Relaxed surfaces of Si39C41 (I-4m2)

Miller indices refer to the conventional cell with roughly a = 3.1 Å, c = 175.4 Å. A slab's termination, or an adsorbate's site, needn't be the most stable one. Unless it was free, the lattice is the bulk crystal's, which may come from another functional.

A (001) slab (41 C and 39 Si atoms), relaxed in r2SCAN with the first 72 atoms held:
80
Lattice="3.087 0 0 0 3.087 0 0 0 100.07" pbc="T T F"
Si 0 0 11.221
C 0 1.543 12.309
Si 1.543 1.543 13.396
C 1.543 0 14.484
Si 0 0 15.571
C 0 1.543 16.659
Si 1.543 1.543 17.746
C 1.543 0 18.834
Si 0 0 19.921
C 0 1.543 21.009
Si 1.543 1.543 22.096
C 1.543 0 23.184
Si 0 0 24.271
C 0 1.543 25.359
Si 1.543 1.543 26.446
C 1.543 0 27.533
Si 0 0 28.621
C 0 1.543 29.708
Si 1.543 1.543 30.796
C 1.543 0 31.883
Si 0 0 32.971
C 0 1.543 34.058
Si 1.543 1.543 35.146
C 1.543 0 36.233
Si 0 0 37.321
C 0 1.543 38.408
Si 1.543 1.543 39.496
C 1.543 0 40.583
Si 0 0 41.671
C 0 1.543 42.759
Si 1.543 1.543 43.847
C 1.543 0 44.932
Si 0 0 46.032
C 0 1.543 47.073
C 0 1.543 48.429
Si 0 0 49.47
C 1.543 0 50.569
Si 1.543 1.543 51.655
C 0 1.543 52.743
Si 0 0 53.83
C 1.543 0 54.918
Si 1.543 1.543 56.005
C 0 1.543 57.093
Si 0 0 58.18
C 1.543 0 59.268
Si 1.543 1.543 60.355
C 0 1.543 61.443
Si 0 0 62.53
C 1.543 0 63.617
Si 1.543 1.543 64.705
C 0 1.543 65.792
Si 0 0 66.879
C 1.543 0 67.967
Si 1.543 1.543 69.054
C 0 1.543 70.141
Si 0 0 71.229
C 1.543 0 72.316
Si 1.543 1.543 73.403
C 0 1.543 74.491
Si 0 0 75.578
C 1.543 0 76.665
Si 1.543 1.543 77.753
C 0 1.543 78.84
Si 0 0 79.927
C 1.543 0 81.015
Si 1.543 1.543 82.102
C 0 1.543 83.19
Si 0 0 84.277
C 1.543 0 85.365
Si 1.543 1.543 86.452
C 0 1.543 87.54
Si 0 0 88.627
Si 0 0 6.858
C 0 1.543 7.969
Si 1.543 1.543 9.048
C 1.543 0 10.134
C 1.543 0 89.715
Si 1.543 1.543 90.799
C 0 1.543 91.798
C 0 1.543 93.085

A (001) slab (82 C and 78 Si atoms), relaxed in r2SCAN with the first 146 atoms held:
160
Lattice="3.087 0 0 0 6.174 0 0 0 101.1106" pbc="T T F"
C 1.543 0 11.173
C 1.543 3.087 11.173
Si 0 0 12.261
Si 0 3.087 12.261
C 0 1.543 13.349
C 0 4.63 13.349
Si 1.543 1.543 14.436
Si 1.543 4.63 14.436
C 1.543 0 15.524
C 1.543 3.087 15.524
Si 0 0 16.611
Si 0 3.087 16.611
C 0 1.543 17.698
C 0 4.63 17.698
Si 1.543 1.543 18.786
Si 1.543 4.63 18.786
C 1.543 0 19.873
C 1.543 3.087 19.873
Si 0 0 20.961
Si 0 3.087 20.961
C 0 1.543 22.048
C 0 4.63 22.048
Si 1.543 1.543 23.135
Si 1.543 4.63 23.135
C 1.543 0 24.223
C 1.543 3.087 24.223
Si 0 0 25.31
Si 0 3.087 25.31
C 0 1.543 26.397
C 0 4.63 26.397
Si 1.543 1.543 27.485
Si 1.543 4.63 27.485
C 1.543 0 28.572
C 1.543 3.087 28.572
Si 0 0 29.659
Si 0 3.087 29.659
C 0 1.543 30.747
C 0 4.63 30.747
Si 1.543 1.543 31.834
Si 1.543 4.63 31.834
C 1.543 0 32.921
C 1.543 3.087 32.921
Si 0 0 34.009
Si 0 3.087 34.009
C 0 1.543 35.096
C 0 4.63 35.096
Si 1.543 1.543 36.183
Si 1.543 4.63 36.183
C 1.543 0 37.271
C 1.543 3.087 37.271
Si 0 0 38.358
Si 0 3.087 38.358
C 0 1.543 39.446
C 0 4.63 39.446
Si 1.543 1.543 40.533
Si 1.543 4.63 40.533
C 1.543 0 41.62
C 1.543 3.087 41.62
Si 0 0 42.708
Si 0 3.087 42.708
C 0 1.543 43.795
C 0 4.63 43.795
Si 1.543 1.543 44.883
Si 1.543 4.63 44.883
C 1.543 0 45.971
C 1.543 3.087 45.971
Si 0 0 47.058
Si 0 3.087 47.058
C 0 1.543 48.144
C 0 4.63 48.144
Si 1.543 1.543 49.243
Si 1.543 4.63 49.243
C 1.543 0 50.284
C 1.543 3.087 50.284
C 1.543 0 51.641
C 1.543 3.087 51.641
Si 1.543 1.543 52.681
Si 1.543 4.63 52.681
C 0 1.543 53.781
C 0 4.63 53.781
Si 0 0 54.867
Si 0 3.087 54.867
C 1.543 0 55.954
C 1.543 3.087 55.954
Si 1.543 1.543 57.042
Si 1.543 4.63 57.042
C 0 1.543 58.13
C 0 4.63 58.13
Si 0 0 59.217
Si 0 3.087 59.217
C 1.543 0 60.305
C 1.543 3.087 60.305
Si 1.543 1.543 61.393
Si 1.543 4.63 61.393
C 0 1.543 62.48
C 0 4.63 62.48
Si 0 0 63.568
Si 0 3.087 63.568
C 1.543 0 64.655
C 1.543 3.087 64.655
Si 1.543 1.543 65.743
Si 1.543 4.63 65.743
C 0 1.543 66.83
C 0 4.63 66.83
Si 0 0 67.918
Si 0 3.087 67.918
C 1.543 0 69.005
C 1.543 3.087 69.005
Si 1.543 1.543 70.092
Si 1.543 4.63 70.092
C 0 1.543 71.18
C 0 4.63 71.18
Si 0 0 72.267
Si 0 3.087 72.267
C 1.543 0 73.355
C 1.543 3.087 73.355
Si 1.543 1.543 74.442
Si 1.543 4.63 74.442
C 0 1.543 75.53
C 0 4.63 75.53
Si 0 0 76.617
Si 0 3.087 76.617
C 1.543 0 77.705
C 1.543 3.087 77.705
Si 1.543 1.543 78.792
Si 1.543 4.63 78.792
C 0 1.543 79.879
C 0 4.63 79.879
Si 0 0 80.967
Si 0 3.087 80.967
C 1.543 0 82.054
C 1.543 3.087 82.054
Si 1.543 1.543 83.142
Si 1.543 4.63 83.142
C 0 1.543 84.23
C 0 4.63 84.23
Si 0 0 85.317
Si 0 3.087 85.317
C 1.543 0 86.405
C 1.543 3.087 86.405
Si 1.543 1.543 87.493
Si 1.543 4.63 87.493
C 0 1.543 88.58
C 0 4.63 88.58
Si 0 0 89.668
Si 0 3.087 89.668
C 1.543 5.847 7.051
Si 0 0.035 7.901
Si 0 3.043 7.891
C 0 1.55 9.034
C 0 4.587 8.99
Si 1.543 1.549 10.09
Si 1.543 4.627 10.079
C 1.543 0 90.706
C 1.543 3.087 90.807
Si 1.543 1.515 91.84
Si 1.543 4.659 91.84
C 0 1.301 92.895
C 0 4.873 92.895
C 0 0 93.082
